Relaxed point defects in RbTiWO5F (Ima2)

Each is one defect in a periodic cell, named by the atoms that it adds and removes. Nearby atoms may have rearranged, and its site needn't be the most stable one. Unless it was free, the lattice is the bulk crystal's, which may come from another functional.

F in place of one W atom (F9O40Rb8Ti8W7, charge -3), loosely relaxed in r2SCAN:
72
Lattice="7.2438 0 -7.3702 7.2438 0 7.3702 7.2438 -10.1456 0" pbc="T T T"
W 10.888 -5.063 -6.725
F 9.318 -1.602 -6.297
O 11.142 -6.482 -5.361
F 14.314 -9.867 -5.149
O 10.273 -4.008 -5.075
O 14.33 -8.355 -5.001
O 13.834 -6.2 -4.989
Ti 12.517 -7.552 -4.804
O 7.556 -3.964 -4.751
O 7.352 -2.513 -4.774
Ti 9.251 -2.642 -4.573
O 11.586 -9.045 -4.126
O 10.632 -1.543 -4.024
O 16.462 -9.552 -3.163
Rb 9.027 -6.591 -3.243
Rb 12.723 -3.63 -3.104
F 12.334 -6.797 -2.922
W 10.811 -0.009 -2.818
F 8.945 -3.061 -2.655
W 3.943 -0.154 -2.74
O 5.473 -0.955 -2.643
O 18.558 -8.745 -1.644
O 14.267 -8.308 -1.606
O 11.477 -8.931 -1.444
O 10.384 -1.138 -1.367
O 3.167 -1.188 -1.273
Ti 12.806 -7.62 -1.163
Ti 8.885 -2.267 -0.818
O 13.838 -5.905 -0.691
O 7.676 -1.111 -0.73
O 11.242 -6.308 -0.423
O 7.659 -3.813 -0.374
O 3.09 -3.693 -0.405
O 6.658 -6.329 -0.319
O 10.328 -3.76 -0.28
O 14.927 -3.457 0.007
Rb 16.224 -8.889 0.41
Rb 9.221 -8.78 0.435
Rb 12.606 -1.366 0.629
F 19.585 -8.394 0.725
O 16.212 -5.711 0.699
F 12.868 -8.292 0.763
W 10.892 -5.061 0.825
W 14.46 -5.089 0.783
W 7.281 -5.046 0.931
O 5.334 -4.374 0.934
Rb 5.319 -1.197 0.87
O 8.981 -5.774 0.994
O 12.593 -4.346 1.035
F 9.324 -1.837 1.111
O 14.047 -6.328 2.103
O 11.31 -6.454 2.227
O 7.658 -3.795 2.301
O 10.312 -4.016 2.478
Ti 12.607 -7.65 2.621
Ti 9.165 -2.687 2.873
O 11.517 -9.041 3.012
O 14.19 -8.793 3.165
O 7.728 -1.311 3.239
O 10.443 -1.445 3.424
Rb 8.943 -6.71 4.163
W 14.602 -10.098 4.389
F 12.785 -6.853 4.477
Rb 12.595 -3.818 4.503
O 16.369 -9.531 4.576
O 5.56 -0.563 4.619
F 8.882 -3.234 4.785
O 14.106 -8.741 5.886
O 7.711 -1.112 6.037
Ti 12.769 -7.671 6.299
Ti 8.979 -2.251 6.557
O 11.297 -6.198 6.681

F in place of one W atom (F9O40Rb8Ti8W7, charge -5), loosely relaxed in r2SCAN:
72
Lattice="7.2438 0 -7.3702 7.2438 0 7.3702 7.2438 -10.1456 0" pbc="T T T"
W 10.674 -5.06 -6.775
F 9.275 -1.735 -6.365
O 11.197 -6.476 -5.386
O 10.406 -4 -5.3
F 14.475 -9.63 -5.11
O 14.427 -8.109 -4.951
O 13.823 -6.012 -4.908
Ti 12.558 -7.465 -4.777
Ti 8.818 -2.717 -4.613
O 7.37 -1.88 -4.518
O 11.657 -9.001 -4.116
O 10.391 -1.521 -4.082
Rb 8.951 -6.651 -3.377
Rb 12.663 -3.599 -3.254
Rb 16.107 -6.579 -3.009
W 10.761 -0.114 -2.967
O 16.472 -9.432 -2.935
F 12.363 -6.745 -2.886
W 3.892 -0.086 -2.757
F 9.016 -3.217 -2.671
O 5.396 -0.897 -2.447
O 18.625 -8.826 -1.598
O 11.345 -8.791 -1.501
O 14.184 -8.368 -1.44
O 10.46 -1.219 -1.409
O 3.094 -1.113 -1.24
Ti 12.745 -7.575 -1.092
Ti 9.015 -2.336 -0.851
O 7.747 -1.234 -0.769
O 13.8 -5.876 -0.684
O 7.803 -3.905 -0.444
O 6.829 -6.443 -0.242
O 11.268 -6.321 -0.247
O 10.442 -3.77 -0.175
O 14.946 -3.513 -0.009
Rb 16.281 -8.973 0.263
Rb 9.197 -8.705 0.391
O 16.245 -5.82 0.509
O 5.396 -4.334 0.742
Rb 12.669 -1.273 0.718
Rb 5.305 -1.246 0.697
F 12.611 -8.433 0.778
F 19.679 -8.426 0.789
W 7.101 -5.01 0.841
W 14.332 -5.031 0.868
W 10.731 -5.116 0.989
O 9.008 -5.75 1.124
F 9.413 -1.782 1.093
O 12.644 -4.365 1.24
O 14.033 -6.613 1.901
O 7.709 -3.677 2.194
O 11.344 -6.418 2.408
O 15.124 -4.39 2.522
Ti 12.633 -7.677 2.617
O 10.367 -3.952 2.579
Ti 9.102 -2.647 2.834
O 11.458 -9.087 3.02
O 14.128 -8.861 3.182
O 7.746 -1.306 3.293
O 10.464 -1.36 3.414
Rb 12.759 -3.716 4.32
W 14.55 -10.094 4.475
F 12.916 -6.888 4.488
O 16.341 -9.522 4.573
O 5.513 -0.631 4.561
F 8.825 -3.243 4.736
O 14.1 -8.827 5.914
O 7.661 -1.194 6.035
Ti 12.655 -7.728 6.309
Ti 9.005 -2.282 6.506
O 11.457 -6.261 6.714
O 10.38 -3.759 6.727

F in place of one W atom (F9O40Rb8Ti8W7, charge +2, atomic moments summing to 0.8 μB), loosely relaxed in r2SCAN:
72
Lattice="7.2438 0 -7.3702 7.2438 0 7.3702 7.2438 -10.1456 0" pbc="T T T"
F 12.691 -8.245 -6.664
W 11.064 -4.988 -6.745
F 9.19 -1.684 -6.443
O 11.286 -6.288 -5.351
O 10.441 -3.805 -5.188
Ti 12.639 -7.431 -4.825
O 7.317 -2.682 -4.829
Ti 9.259 -2.599 -4.639
O 11.222 -8.836 -4.52
O 13.892 -8.896 -4.316
O 10.256 -1.202 -4.09
F 6.102 -0.049 -3.931
W 10.825 -9.961 -3.192
F 12.484 -6.754 -2.966
W 17.808 -9.977 -2.76
O 16.275 -9.209 -2.783
Rb 9.046 -6.349 -2.823
Rb 12.57 -3.749 -2.779
F 9.04 -3.126 -2.748
O 4.49 -1.337 -1.85
O 11.74 -8.966 -1.831
O 18.656 -8.75 -1.576
O 3.27 -1.074 -1.388
O 10.343 -1.075 -1.397
Ti 12.55 -7.526 -1.109
O 14.461 -7.411 -1.07
O 7.57 -1.185 -1.032
O 14.05 -6.012 -0.905
Ti 8.865 -2.229 -0.94
O 11.301 -6.388 -0.515
O 6.853 -6.299 -0.537
O 3.224 -3.621 -0.465
O 7.82 -3.83 -0.438
O 10.507 -3.784 -0.413
O 14.879 -3.602 -0.276
Rb 16.207 -8.905 0.688
F 12.618 -8.451 0.68
O 16.347 -5.647 0.668
Rb 12.536 -1.333 0.679
W 7.407 -5.112 0.75
W 10.943 -4.958 0.841
O 9.142 -5.773 0.888
W 14.599 -5.206 0.869
O 12.78 -4.517 0.88
O 5.542 -4.377 0.856
F 9.215 -1.863 1.009
Rb 8.974 -8.799 1.086
Rb 5.491 -1.342 1.113
O 14.143 -6.619 1.865
O 11.418 -6.453 2.142
O 6.835 -6.427 2.163
O 7.807 -3.888 2.269
O 10.481 -3.93 2.312
O 14.94 -4.081 2.47
Ti 12.556 -7.756 2.557
Ti 9.052 -2.682 2.78
O 11.355 -8.976 3.12
O 14.053 -9.036 3.076
O 7.826 -1.362 3.289
O 10.594 -1.36 3.256
Rb 9.15 -6.295 4.317
O 16.399 -9.409 4.401
F 12.883 -6.919 4.371
W 7.103 -0.059 4.44
Rb 12.741 -3.912 4.568
O 5.464 -0.713 4.592
F 9.103 -3.262 4.681
O 14.151 -8.823 5.785
O 7.883 -1.137 5.922
Ti 12.815 -7.655 6.225
Ti 8.897 -2.502 6.525
O 11.469 -6.15 6.665

F in place of one W atom (F9O40Rb8Ti8W7, charge -2, atomic moments summing to 0.8 μB), loosely relaxed in r2SCAN:
72
Lattice="7.2438 0 -7.3702 7.2438 0 7.3702 7.2438 -10.1456 0" pbc="T T T"
W 10.843 -5.099 -6.701
F 9.252 -1.618 -6.243
O 11.115 -6.498 -5.344
F 14.281 -9.888 -5.195
O 14.315 -8.387 -5.03
O 13.819 -6.219 -5.015
O 10.266 -3.996 -4.994
Ti 12.52 -7.565 -4.81
O 7.578 -3.736 -4.783
O 7.293 -2.429 -4.748
Ti 9.423 -2.549 -4.512
O 11.608 -9.086 -4.124
O 10.846 -1.598 -4.027
O 16.5 -9.724 -3.308
Rb 9.051 -6.613 -3.189
Rb 12.828 -3.637 -3
F 12.341 -6.851 -2.926
W 18.115 -10.128 -2.794
W 3.978 -0.192 -2.755
F 8.88 -2.941 -2.673
O 5.497 -1.017 -2.667
O 18.507 -8.702 -1.666
O 14.278 -8.368 -1.643
O 11.504 -9.008 -1.416
O 10.406 -1.136 -1.378
O 3.185 -1.233 -1.271
Ti 12.817 -7.696 -1.181
Ti 8.881 -2.225 -0.798
O 13.86 -5.959 -0.745
O 7.7 -1.048 -0.686
O 11.243 -6.333 -0.453
O 6.628 -6.285 -0.356
O 7.629 -3.765 -0.359
O 10.297 -3.785 -0.326
O 3.058 -3.687 -0.333
O 14.882 -3.462 -0.011
Rb 9.229 -8.801 0.438
Rb 16.194 -8.853 0.499
Rb 12.552 -1.33 0.564
F 19.567 -8.376 0.702
O 16.173 -5.672 0.747
W 14.378 -5.096 0.71
F 12.939 -8.27 0.763
W 10.836 -5.094 0.78
W 7.237 -5.008 0.93
Rb 5.371 -1.186 0.878
O 8.947 -5.765 0.955
O 5.299 -4.39 0.956
O 12.569 -4.351 0.972
F 9.357 -1.838 1.117
O 14.026 -6.232 2.131
O 11.306 -6.464 2.188
O 7.646 -3.799 2.308
O 10.3 -4.03 2.444
Ti 12.623 -7.628 2.615
Ti 9.17 -2.699 2.87
O 11.56 -9.029 3.016
O 14.227 -8.764 3.172
O 7.739 -1.299 3.236
O 10.447 -1.479 3.442
Rb 8.951 -6.842 4.098
W 14.636 -10.081 4.383
F 12.761 -6.839 4.471
O 16.4 -9.539 4.588
Rb 12.363 -3.887 4.667
O 5.591 -0.529 4.66
F 8.897 -3.246 4.793
O 14.113 -8.709 5.886
O 7.729 -1.097 6.042
Ti 12.791 -7.638 6.296
Ti 8.984 -2.25 6.554
O 11.26 -6.182 6.68

O in place of one Rb atom (F8O41Rb7Ti8W8, charge +1), loosely relaxed in r2SCAN:
72
Lattice="7.2438 0 -7.3702 7.2438 0 7.3702 7.2438 -10.1456 0" pbc="T T T"
W 10.838 -5.108 -6.663
F 9.123 -1.832 -6.516
F 12.688 -8.314 -6.45
O 11.248 -6.341 -5.144
O 10.366 -3.828 -5.131
Ti 12.63 -7.408 -4.67
Ti 9.125 -2.642 -4.707
O 11.401 -8.94 -4.167
O 7.766 -1.175 -4.173
O 14.015 -8.781 -4.06
O 10.398 -1.258 -4.119
W 3.81 -0.238 -3.125
Rb 12.645 -3.782 -2.999
W 14.605 -10.072 -2.944
W 18.132 -10.134 -2.896
Rb 9.001 -6.308 -2.924
O 5.515 -0.784 -2.898
O 16.346 -9.404 -2.754
F 12.576 -6.842 -2.764
F 9.005 -3.232 -2.814
O 3.201 -1.385 -1.671
O 13.812 -8.954 -1.455
O 10.424 -1.275 -1.461
O 7.726 -1.179 -1.453
O 11.126 -8.993 -1.449
O 18.642 -8.986 -1.39
O 9.709 -8.77 -1.368
Ti 9.03 -2.363 -1.009
Ti 12.73 -7.613 -0.927
O 18.531 -6.411 -0.464
O 6.712 -6.31 -0.505
O 7.668 -3.767 -0.482
O 10.336 -3.823 -0.486
O 14.909 -3.77 -0.482
O 11.247 -6.393 -0.448
O 13.962 -6.365 -0.441
Rb 16.274 -8.76 0.633
Rb 5.25 -1.243 0.565
W 7.2 -5.064 0.71
W 10.804 -5.076 0.742
Rb 12.95 -1.202 0.709
W 14.471 -4.964 0.82
O 5.359 -4.418 0.831
O 12.622 -4.425 0.842
F 12.681 -8.329 0.922
O 8.978 -5.683 0.898
O 16.234 -5.689 0.871
F 8.996 -1.809 0.873
O 11.326 -6.319 2.24
O 6.692 -6.246 2.234
O 10.329 -3.872 2.243
O 7.591 -3.742 2.209
O 14.898 -3.738 2.203
O 14.007 -6.265 2.258
Ti 8.972 -2.721 2.648
Ti 12.676 -7.417 2.688
O 10.502 -1.333 2.974
O 11.412 -8.874 3.3
O 14.094 -8.823 3.278
O 7.935 -1.138 3.297
Rb 9.016 -6.471 3.966
Rb 12.604 -3.878 4.35
W 14.434 -10.125 4.492
F 8.972 -3.305 4.547
O 5.495 -0.701 4.522
F 12.659 -6.895 4.609
O 16.495 -9.346 4.706
O 14.068 -8.888 5.937
O 7.736 -1.223 5.942
Ti 9.047 -2.393 6.328
Ti 12.698 -7.778 6.403
O 10.351 -3.826 6.881

O in place of one Rb atom (F8O41Rb7Ti8W8, charge +3), loosely relaxed in r2SCAN:
72
Lattice="7.2438 0 -7.3702 7.2438 0 7.3702 7.2438 -10.1456 0" pbc="T T T"
W 10.709 -5.152 -6.668
F 9.138 -1.838 -6.527
F 12.655 -8.317 -6.445
O 11.217 -6.368 -5.173
O 10.385 -3.826 -5.169
O 13.888 -6.24 -5.095
Ti 12.594 -7.423 -4.657
Ti 9.226 -2.572 -4.687
O 7.783 -1.18 -4.162
O 11.222 -8.981 -4.102
O 13.936 -8.833 -4.087
O 10.445 -1.256 -4.141
W 3.753 -0.46 -3.255
W 14.563 -10.082 -2.95
Rb 8.93 -6.181 -2.98
O 5.476 -0.761 -2.869
W 18.08 -10.115 -2.837
O 16.341 -9.411 -2.789
Rb 12.612 -3.822 -2.799
F 9.066 -3.215 -2.811
F 12.507 -6.899 -2.749
O 9.369 -9.307 -2.45
O 3.146 -1.427 -1.784
O 13.889 -8.908 -1.468
O 10.428 -1.28 -1.49
O 7.726 -1.199 -1.464
O 18.705 -9.014 -1.426
O 9.911 -8.702 -1.356
O 11.159 -9.109 -1.296
Ti 9.006 -2.381 -0.993
Ti 12.885 -7.505 -0.896
O 18.547 -6.426 -0.485
O 6.732 -6.333 -0.457
O 14.046 -6.274 -0.493
O 10.33 -3.851 -0.451
O 7.679 -3.786 -0.472
O 11.271 -6.424 -0.431
O 14.872 -3.735 -0.429
Rb 5.166 -1.319 0.639
W 10.683 -5.158 0.745
Rb 13.031 -1.14 0.73
Rb 16.239 -8.802 0.764
W 7.083 -5.002 0.755
O 5.339 -4.424 0.81
F 12.757 -8.317 0.907
O 8.946 -5.724 0.926
O 16.208 -5.684 0.867
O 12.585 -4.413 0.915
F 8.993 -1.804 0.882
W 14.344 -4.914 1.01
O 11.342 -6.361 2.246
O 14.01 -6.281 2.234
O 7.575 -3.666 2.199
O 10.25 -3.962 2.296
O 14.91 -3.723 2.262
Ti 12.613 -7.513 2.704
Ti 8.995 -2.693 2.668
O 10.842 -1.577 2.759
O 11.43 -8.9 3.28
O 14.149 -8.842 3.263
O 8.412 -0.919 3.457
Rb 8.993 -6.406 4.063
Rb 12.534 -3.916 4.448
O 5.537 -0.76 4.417
W 14.391 -10.124 4.522
F 8.884 -3.349 4.547
F 12.718 -6.927 4.604
O 14.096 -8.903 5.916
O 7.718 -1.23 5.95
Ti 12.716 -7.711 6.436
Ti 8.909 -2.528 6.363
O 10.349 -3.84 6.856

O in place of one Rb atom (F8O41Rb7Ti8W8, charge -1), loosely relaxed in r2SCAN:
72
Lattice="7.2438 0 -7.3702 7.2438 0 7.3702 7.2438 -10.1456 0" pbc="T T T"
W 10.906 -5.054 -6.627
F 9.078 -1.785 -6.511
F 12.592 -8.337 -6.425
O 11.269 -6.259 -5.085
O 10.396 -3.762 -5.148
Ti 9.054 -2.66 -4.707
Ti 12.613 -7.399 -4.622
O 11.273 -8.874 -4.198
O 7.674 -1.23 -4.167
O 13.948 -8.816 -4.095
O 10.334 -1.232 -4.142
W 3.61 -0.14 -3.123
Rb 12.618 -3.787 -3.04
W 14.513 -10.107 -2.949
W 18.13 -10.13 -2.939
O 5.374 -0.664 -2.883
O 16.259 -9.46 -2.781
F 12.702 -6.837 -2.754
F 9.014 -3.262 -2.808
Rb 9.019 -6.677 -2.545
O 11.11 -8.692 -1.718
O 3.148 -1.271 -1.591
O 7.619 -1.262 -1.477
O 13.93 -8.936 -1.429
O 18.511 -8.935 -1.396
O 10.341 -1.247 -1.443
Ti 8.995 -2.357 -1.024
Ti 12.651 -7.799 -0.868
O 6.706 -6.384 -0.495
O 11.339 -6.254 -0.521
O 7.666 -3.837 -0.517
O 14.936 -3.777 -0.474
O 18.515 -6.384 -0.418
O 13.952 -6.343 -0.356
O 10.34 -3.75 -0.441
O 11.272 -8.994 -0.335
Rb 16.223 -8.735 0.59
Rb 12.879 -1.22 0.636
W 7.278 -5.138 0.69
W 10.918 -5.026 0.726
Rb 5.246 -1.331 0.695
O 9.032 -5.728 0.824
W 14.527 -5.04 0.777
O 5.407 -4.418 0.825
O 16.266 -5.689 0.894
O 12.652 -4.34 0.886
F 8.902 -1.845 0.882
F 13.075 -8.286 1.053
O 6.708 -6.322 2.197
O 11.365 -6.328 2.171
O 7.61 -3.88 2.216
O 14.898 -3.71 2.2
O 10.309 -3.891 2.27
O 14.033 -6.167 2.382
Ti 12.737 -7.371 2.738
Ti 8.942 -2.772 2.652
O 10.363 -1.324 3.002
O 7.602 -1.333 3.197
O 11.346 -8.819 3.29
O 14.003 -8.818 3.331
Rb 9.061 -6.606 3.851
Rb 12.744 -3.764 4.281
O 16.266 -9.595 4.444
W 7.252 -0.036 4.431
F 12.609 -6.862 4.649
F 8.99 -3.273 4.562
O 5.386 -0.688 4.556
O 13.96 -8.959 5.946
O 7.674 -1.277 5.906
Ti 12.648 -7.839 6.42
Ti 9.047 -2.374 6.363
O 10.364 -3.78 6.903

O in place of one Rb atom (F8O41Rb7Ti8W8, charge -3), loosely relaxed in r2SCAN:
72
Lattice="7.2438 0 -7.3702 7.2438 0 7.3702 7.2438 -10.1456 0" pbc="T T T"
W 10.855 -5.018 -6.677
F 12.629 -8.246 -6.543
F 9.054 -1.96 -6.459
O 11.293 -6.311 -5.199
O 10.423 -3.829 -5.129
Ti 12.621 -7.407 -4.729
Ti 9.055 -2.755 -4.638
O 11.34 -8.892 -4.284
O 13.946 -8.881 -4.126
O 7.74 -1.313 -4.079
O 10.37 -1.314 -4.077
Rb 12.716 -3.71 -3.078
W 3.647 -0.022 -3.056
W 14.484 -10.144 -2.917
W 18.113 -10.144 -2.916
O 5.437 -0.689 -2.859
O 16.298 -9.505 -2.805
F 12.673 -6.801 -2.843
F 9.054 -3.269 -2.748
O 11.399 -8.871 -1.614
O 3.175 -1.269 -1.597
O 14.046 -8.864 -1.456
O 18.552 -8.863 -1.458
O 7.705 -1.197 -1.421
O 10.404 -1.196 -1.42
Rb 9.055 -7.418 -1.333
Ti 12.694 -7.712 -1.072
Ti 9.055 -2.328 -0.977
O 6.696 -6.266 -0.497
O 11.413 -6.267 -0.499
O 14.014 -6.292 -0.507
O 7.685 -3.716 -0.501
O 10.425 -3.716 -0.503
O 14.954 -3.734 -0.501
O 9.053 -9.313 0.62
Rb 16.302 -8.689 0.605
W 7.209 -4.984 0.713
W 10.901 -4.984 0.71
W 14.499 -5.017 0.693
F 12.722 -8.248 0.826
O 16.299 -5.67 0.804
O 9.055 -5.593 0.779
O 5.409 -4.346 0.846
O 12.701 -4.346 0.844
Rb 4.242 -0.497 0.817
Rb 13.866 -0.494 0.816
F 9.054 -1.796 0.895
O 6.711 -6.275 2.157
O 11.398 -6.275 2.155
O 14.059 -6.312 2.169
O 7.696 -3.836 2.224
O 10.416 -3.835 2.222
O 14.93 -3.83 2.242
Rb 9.055 -7.597 2.624
Ti 12.731 -7.407 2.639
Ti 9.056 -2.703 2.684
O 14.012 -8.893 3.087
O 7.697 -1.319 3.125
O 10.414 -1.318 3.124
O 11.406 -8.881 3.243
Rb 12.639 -3.711 4.292
W 7.219 -0.022 4.314
O 16.299 -9.573 4.391
F 12.679 -6.802 4.526
O 5.429 -0.689 4.511
F 9.059 -3.26 4.557
O 13.956 -8.871 5.757
O 7.692 -1.27 5.773
Ti 12.662 -7.711 6.298
Ti 9.056 -2.306 6.341
O 11.34 -6.292 6.863
O 10.4 -3.734 6.87

O in place of one Rb atom (F8O41Rb7Ti8W8, charge +2, atomic moments summing to 0.9 μB), loosely relaxed in r2SCAN:
72
Lattice="7.2438 0 -7.3702 7.2438 0 7.3702 7.2438 -10.1456 0" pbc="T T T"
W 10.734 -5.16 -6.653
F 9.143 -1.828 -6.525
F 12.649 -8.327 -6.417
O 11.262 -6.331 -5.129
O 10.407 -3.802 -5.141
Ti 9.224 -2.573 -4.689
Ti 12.636 -7.405 -4.638
O 7.794 -1.168 -4.157
O 13.984 -8.814 -4.067
O 10.417 -1.23 -4.119
O 11.346 -8.91 -4.026
W 3.807 -0.348 -3.186
Rb 8.986 -6.218 -3.04
W 14.578 -10.081 -2.931
Rb 12.621 -3.796 -2.854
O 5.512 -0.838 -2.93
W 18.089 -10.081 -2.845
F 9.054 -3.227 -2.818
O 16.326 -9.384 -2.74
F 12.609 -6.833 -2.734
O 3.177 -1.388 -1.736
O 13.78 -8.974 -1.46
O 10.414 -1.275 -1.465
O 7.719 -1.203 -1.451
O 18.651 -9 -1.38
O 9.697 -8.774 -1.384
O 10.986 -9.027 -1.323
Ti 9.03 -2.377 -1.012
Ti 12.877 -7.502 -0.878
O 18.537 -6.427 -0.454
O 6.729 -6.348 -0.48
O 14.118 -6.35 -0.456
O 10.346 -3.855 -0.479
O 7.679 -3.8 -0.487
O 11.31 -6.419 -0.432
O 14.927 -3.761 -0.445
Rb 5.27 -1.302 0.644
Rb 16.253 -8.788 0.657
W 10.687 -5.143 0.744
W 7.091 -5.028 0.72
Rb 13.014 -1.174 0.748
O 5.36 -4.419 0.819
F 12.749 -8.318 0.932
O 8.97 -5.739 0.885
O 16.238 -5.689 0.917
W 14.385 -4.876 0.942
O 12.626 -4.424 0.859
F 8.97 -1.843 0.873
O 6.697 -6.265 2.246
O 11.35 -6.341 2.248
O 10.331 -3.918 2.247
O 7.609 -3.765 2.21
O 14.914 -3.711 2.25
O 14.024 -6.266 2.253
Ti 8.988 -2.743 2.646
Ti 12.674 -7.441 2.705
O 10.605 -1.37 2.827
O 11.419 -8.87 3.313
O 14.117 -8.848 3.301
O 8.023 -1.137 3.348
Rb 9.007 -6.427 4.026
Rb 12.547 -3.924 4.465
F 8.986 -3.346 4.545
O 5.469 -0.744 4.499
W 7.128 -0.028 4.506
F 12.698 -6.926 4.628
O 16.484 -9.363 4.764
O 14.052 -8.943 5.963
O 7.728 -1.258 5.951
Ti 9.004 -2.467 6.34
Ti 12.734 -7.769 6.444
O 10.375 -3.832 6.885

O in place of one Rb atom (F8O41Rb7Ti8W8, charge -2, atomic moments summing to 0.8 μB), loosely relaxed in r2SCAN:
72
Lattice="7.2438 0 -7.3702 7.2438 0 7.3702 7.2438 -10.1456 0" pbc="T T T"
W 10.858 -5.034 -6.676
F 12.632 -8.261 -6.524
F 9.056 -1.889 -6.498
O 11.291 -6.304 -5.183
O 10.42 -3.808 -5.155
Ti 12.625 -7.402 -4.72
Ti 9.056 -2.739 -4.665
O 11.331 -8.894 -4.257
O 13.947 -8.882 -4.132
O 7.734 -1.302 -4.097
O 10.377 -1.302 -4.097
Rb 12.706 -3.73 -3.065
W 3.64 -0.021 -3.037
W 7.239 -0.002 -2.925
W 10.869 -0.001 -2.924
O 16.298 -9.508 -2.8
F 12.664 -6.822 -2.83
F 9.057 -3.255 -2.769
O 5.432 -0.684 -2.841
Rb 9.054 -7.151 -1.679
O 11.37 -8.87 -1.583
O 3.152 -1.258 -1.55
O 14.034 -8.877 -1.453
O 18.564 -8.877 -1.453
O 7.703 -1.205 -1.43
O 10.405 -1.203 -1.429
Ti 12.686 -7.734 -1.056
Ti 9.054 -2.33 -0.992
O 6.702 -6.28 -0.496
O 11.407 -6.28 -0.498
O 14.009 -6.311 -0.495
O 14.95 -3.754 -0.51
O 7.688 -3.727 -0.51
O 10.421 -3.727 -0.512
O 9.057 -9.134 0.65
Rb 16.299 -8.682 0.568
W 7.21 -4.994 0.698
W 10.9 -4.994 0.695
W 14.496 -5.034 0.695
F 12.72 -8.26 0.845
O 16.299 -5.674 0.81
O 9.055 -5.614 0.769
O 5.413 -4.355 0.838
O 12.696 -4.355 0.837
Rb 4.421 -0.623 0.817
Rb 13.69 -0.624 0.816
F 9.053 -1.803 0.897
O 6.705 -6.271 2.163
O 11.404 -6.271 2.162
O 14.061 -6.304 2.188
O 7.7 -3.838 2.216
O 10.412 -3.837 2.214
O 14.934 -3.807 2.215
Ti 12.727 -7.401 2.649
Rb 9.054 -7.494 2.744
Ti 9.057 -2.719 2.664
O 14.021 -8.895 3.114
O 11.405 -8.88 3.239
O 7.7 -1.323 3.16
O 10.411 -1.323 3.16
Rb 12.647 -3.729 4.303
W 7.225 -0.023 4.332
O 16.298 -9.566 4.426
F 12.688 -6.823 4.541
F 9.058 -3.27 4.547
O 5.434 -0.684 4.529
O 13.984 -8.871 5.788
O 7.714 -1.26 5.819
Ti 12.67 -7.735 6.315
Ti 9.055 -2.361 6.317
O 11.345 -6.312 6.875
O 10.404 -3.755 6.859

O in place of one Ti atom (F8O41Rb8Ti7W8, charge +2, atomic moments summing to 1.7 μB), loosely relaxed in r2SCAN:
72
Lattice="7.2438 0 -7.3702 7.2438 0 7.3702 7.2438 -10.1456 0" pbc="T T T"
F 12.794 -8.275 -6.593
F 9.06 -1.869 -6.502
W 10.766 -5.046 -6.436
O 11.319 -6.39 -5.211
O 10.342 -3.899 -5.049
Ti 12.71 -7.541 -4.734
Ti 8.906 -2.64 -4.664
O 11.425 -8.929 -4.283
O 10.427 -1.239 -4.274
O 14.067 -8.82 -4.217
O 7.754 -1.204 -4.188
Rb 9.065 -6.537 -3.065
W 3.605 -0.163 -3.141
W 18.043 -10.131 -3.038
W 14.457 -10.088 -2.93
O 16.351 -9.406 -2.909
F 12.68 -6.844 -2.889
Rb 12.429 -3.571 -2.865
Rb 15.93 -6.285 -2.824
F 8.968 -3.157 -2.76
O 5.521 -0.6 -2.776
Rb 5.464 -3.65 -2.677
O 11.311 -8.864 -1.602
O 3.2 -1.259 -1.559
O 10.476 -1.202 -1.603
O 14.079 -8.754 -1.541
O 18.645 -8.816 -1.542
O 7.741 -1.088 -1.452
Ti 12.604 -7.784 -1.119
Ti 9.051 -2.173 -0.865
O 11.2 -6.283 -0.644
O 6.859 -6.143 -0.607
O 13.883 -6.236 -0.523
O 14.955 -3.764 -0.462
O 10.405 -3.661 -0.501
O 3.239 -3.736 -0.352
O 7.756 -3.524 -0.146
W 10.821 -5.024 0.538
Rb 16.294 -8.719 0.679
W 7.144 -5.019 0.746
W 14.4 -5.033 0.701
Rb 5.278 -1.297 0.654
Rb 12.506 -1.186 0.696
F 12.606 -8.303 0.809
O 16.252 -5.696 0.814
F 9.335 -1.379 0.752
O 5.411 -4.394 0.896
O 12.578 -4.356 0.889
Rb 9.064 -8.995 0.962
O 9.095 -5.479 1.014
O 14.009 -6.37 2.126
O 6.8 -6.291 2.138
O 11.293 -6.372 2.225
O 14.89 -3.819 2.244
O 7.414 -3.84 2.642
Ti 12.965 -7.756 2.685
O 11.04 -5.143 2.703
O 8.028 -2.623 2.672
O 7.128 -1.661 3.007
O 14.175 -8.989 3.077
O 11.426 -8.847 3.123
O 10.821 -1.474 3.107
O 16.294 -9.753 4.221
F 12.815 -6.904 4.478
O 5.478 -0.568 4.54
W 14.457 -10.133 4.683
F 9.314 -3.5 4.714
O 7.765 -1.321 5.783
O 14.172 -8.834 5.863
Ti 12.512 -7.555 6.325
Ti 9.231 -2.552 6.265
O 11.351 -6.289 6.877
